Relaxed structures from a DFT study of these cases:
- bis(cyclopentadienyl)dimethylhafnium adsorbed on a full inhibitor layer of butylphosphonic acid (bound by BuPO3H2 → PC4H10O3* + ½ H2; 5.4 per nm²) on bare W(110)
- the reaction [C4H10O3P]H* + HfCp2Me2 → [C4H10O3P]Hf(C5H5)2Me* + CH4 (HfCp2Me2 = bis(cyclopentadienyl)dimethylhafnium) at a full inhibitor layer of butylphosphonic acid (bound by BuPO3H2 → PC4H10O3* + ½ H2; 5.4 per nm²) on bare W(110)
- the reaction HfCp2Me2 → Hf(C5H5)2Me* + Me* (HfCp2Me2 = bis(cyclopentadienyl)dimethylhafnium) at a full inhibitor layer of butylphosphonic acid (bound by BuPO3H2 → PC4H10O3* + ½ H2; 5.4 per nm²) on bare W(110)
- bis(cyclopentadienyl)dimethylhafnium adsorbed on a full inhibitor layer of butylphosphonic acid (bound by BuPO3H2 → PC4H10O3* + ½ H2; 5.4 per nm²), less one molecule per cell, on bare W(110)
- the reaction [C4H9O3P]H* + HfCp2Me2 → [C4H9O3P]Hf(C5H5)2Me* + CH4 (HfCp2Me2 = bis(cyclopentadienyl)dimethylhafnium) at a full inhibitor layer of butylphosphonic acid (bound by BuPO3H2 → PC4H10O3* + ½ H2; 5.4 per nm²), less one molecule per cell, on bare W(110)
- the reaction HfCp2Me2 → Hf(C5H5)2Me* + Me* (HfCp2Me2 = bis(cyclopentadienyl)dimethylhafnium) at a full inhibitor layer of butylphosphonic acid (bound by BuPO3H2 → PC4H10O3* + ½ H2; 5.4 per nm²), less one molecule per cell, on bare W(110)

They can include metastable forms and reference structures, such as a clean host or a free molecule. Learned potentials proposed many of the starting structures, and made any amorphous part.

A slab (C39H82HfO21P7W84), relaxed in r2SCAN+rVV10 with the first 42 atoms held:
234
Lattice="12.9382 0 0 -5.9863 11.47 0 0 0 32.5" pbc="T T F"
W 3.862 0.273 6
W 11.586 0.819 6
W 6.373 1.365 6
W 1.159 1.912 6
W 8.883 2.458 6
W 3.669 3.004 6
W -1.545 3.55 6
W 6.179 4.096 6
W 0.965 4.643 6
W 8.69 5.189 6
W 3.476 5.735 6
W -1.738 6.281 6
W 5.986 6.827 6
W 0.772 7.374 6
W 8.497 7.92 6
W 3.283 8.466 6
W -1.931 9.012 6
W 5.793 9.558 6
W 0.579 10.104 6
W -4.635 10.651 6
W 3.09 11.197 6
W 0 0 8.235
W 7.724 0.546 8.235
W 2.51 1.092 8.235
W 10.235 1.639 8.235
W 5.021 2.185 8.235
W -0.193 2.731 8.235
W 7.531 3.277 8.235
W 2.317 3.823 8.235
W 10.042 4.37 8.235
W 4.828 4.916 8.235
W -0.386 5.462 8.235
W 7.338 6.008 8.235
W 2.124 6.554 8.235
W -3.09 7.101 8.235
W 4.635 7.647 8.235
W -0.579 8.193 8.235
W 7.145 8.739 8.235
W 1.931 9.285 8.235
W -3.283 9.832 8.235
W 4.441 10.378 8.235
W -0.772 10.924 8.235
W -1.548 3.55 10.441
W 3.087 11.177 10.449
W 3.859 0.277 10.474
W 11.583 0.813 10.477
W 6.37 1.361 10.463
W 1.16 1.924 10.459
W 8.896 2.456 10.463
W 3.664 2.997 10.456
W 6.191 4.102 10.463
W 0.96 4.643 10.466
W 8.695 5.197 10.476
W 3.48 5.743 10.47
W -1.73 6.286 10.46
W 5.987 6.84 10.496
W 0.785 7.394 10.466
W 8.483 7.913 10.478
W 3.298 8.468 10.489
W -1.942 9.014 10.465
W 5.781 9.534 10.503
W 0.572 10.103 10.463
W -4.65 10.649 10.472
W 12.927 0.008 12.571
W 7.734 0.554 12.613
W 10.258 1.633 12.577
W 5.048 2.161 12.646
W 7.566 3.282 12.635
W 2.327 3.829 12.617
W 4.848 4.898 12.615
W -0.401 5.453 12.556
W -3.329 9.808 12.619
W 2.533 1.061 12.685
W -0.183 2.721 12.713
W 10.062 4.377 12.655
W 7.362 6.015 12.694
W 2.08 6.593 12.665
W -3.066 7.12 12.66
W 4.649 7.595 12.737
W -0.592 8.178 12.683
W 1.923 9.337 12.666
W -0.794 10.909 12.658
W 7.101 8.778 12.775
W 4.433 10.354 12.767
O 2.733 0.798 14.819
O 5.251 2.084 14.784
O 0.182 2.673 14.791
O 2.401 3.839 14.757
O 7.535 6.051 14.84
O -3.057 7.151 14.831
O -0.472 8.129 14.842
O 1.74 9.429 14.777
O 4.485 10.061 14.847
O 7.508 0.662 14.886
O 7.573 3.134 14.85
H 3.766 4.197 14.944
O 4.667 4.703 14.856
O 1.716 6.873 14.923
O -0.979 10.916 14.866
H -0.178 0.587 14.989
O 9.672 4.661 15.04
O 4.829 7.223 14.979
O -3.253 9.802 14.968
H 8.985 3.937 15.099
H -2.891 8.898 15.145
O 6.861 9.111 15.055
H 1.194 11.229 15.115
H 10.371 1.032 15.271
P 6.669 1.992 15.288
P 0.98 8.212 15.299
P -2.406 11.121 15.345
P 8.958 6.075 15.359
H 0.796 5.689 15.462
P 1.122 3.56 15.556
P 5.773 9.977 15.677
H 11.248 3.128 15.805
P 4.654 5.986 15.794
C 12.25 0.221 15.89
O 0.392 4.9 15.927
H 2.592 6.396 15.911
C 10.985 1.035 16.186
H 6.546 4.91 16.585
O 3.293 5.979 16.558
H 0.057 0.267 16.69
C 11.111 2.479 16.662
H 8.995 2.65 16.802
H 10.386 0.471 16.909
H 2.718 2.588 16.919
H 1.171 1.823 17.135
C 6.602 1.963 17.079
C 1.658 2.798 17.089
C 5.789 5.503 17.095
C 8.895 6.245 17.144
C 1.104 8.392 17.087
C -2.473 11.354 17.135
O 5.416 9.59 17.192
H 2.47 0.16 17.309
H 4.083 0.806 17.296
H -0.952 2.636 17.297
H 8.25 7.117 17.29
H 2.123 8.758 17.266
H 0.44 9.232 17.305
H 5.564 2.155 17.353
H 7.17 2.833 17.402
C 9.864 2.918 17.397
H 8.101 0.447 17.454
H 9.858 3.992 17.535
H 8.356 5.385 17.549
H 6.278 6.403 17.453
H 0.466 11.348 17.544
H -2.003 5.678 17.624
H -0.005 6.586 17.565
H -2.284 7.396 17.559
C 7.098 0.722 17.8
H 4.671 3.802 17.822
C -2.729 6.454 17.889
C 0.785 7.205 17.992
H -1.047 9.973 18.016
H 1.665 6.565 18.058
H -2.711 9.43 18.078
C 5.13 4.706 18.234
H 4.243 7.296 18.213
H 7.941 8.762 18.188
C -2.071 10.31 18.171
H 9.76 2.471 18.383
C 1.478 3.545 18.403
H 1.966 4.521 18.351
H -4.825 10.49 18.408
H -0.631 1.226 18.467
H 0.416 3.736 18.595
H 4.302 5.27 18.659
C 7.778 9.574 18.899
H 9.718 0.703 18.985
H 6.732 3.506 19.074
H 6.798 7.027 19.117
C 4.63 7.546 19.186
Hf 5.599 9.774 19.208
C 7.093 0.931 19.311
H 3.15 2.601 19.343
H -0.624 8.094 19.328
C 11.917 0.764 19.356
H 1.671 1.692 19.421
C 6.101 4.344 19.362
C -2.962 6.47 19.405
C 0.371 7.647 19.386
C 2.074 2.702 19.52
H 6.789 5.169 19.535
C 10.553 0.496 19.63
H 6.155 1.412 19.607
H 7.883 1.636 19.592
H 8.938 4.556 19.629
H 9.101 7.096 19.617
C -2.228 10.912 19.573
H -3.219 11.366 19.624
H 4.461 0.274 19.681
C 5.951 7.409 19.653
H 1.025 8.453 19.724
H 2.165 10.57 19.744
H -4.531 9.406 19.771
H 0.42 10.439 19.814
H -2.264 4.47 19.887
H -2.123 6.961 19.897
C 9.791 5.097 20.042
H -0.176 5.659 20.06
H 2.845 8.463 20.148
C 1.257 11.09 20.053
C 3.891 8.208 20.198
C 12.671 0.279 20.446
C 0.4 6.521 20.404
H 0.805 0.302 20.546
H 4.734 3.168 20.585
H 1.427 6.182 20.561
C 5.406 4.024 20.677
H -2.736 9.094 20.651
C -2.077 9.958 20.753
C 1.819 3.213 20.927
H -1.062 9.577 20.862
C 4.49 11.346 20.897
H 4.811 4.878 21.014
C 6.023 7.956 20.958
H 0.747 3.307 21.119
H 2.275 4.192 21.084
H 9.632 5.189 21.119
H 1.282 11.223 21.137
C 4.743 8.412 21.304
H -0.003 6.83 21.371
H 3.587 11.023 21.386
C 5.799 11.213 21.396
H 6.133 3.791 21.459
H 6.914 8.014 21.566
H 2.234 2.533 21.676
H -2.335 10.466 21.686
H 4.469 8.889 22.23
H 6.083 10.757 22.332
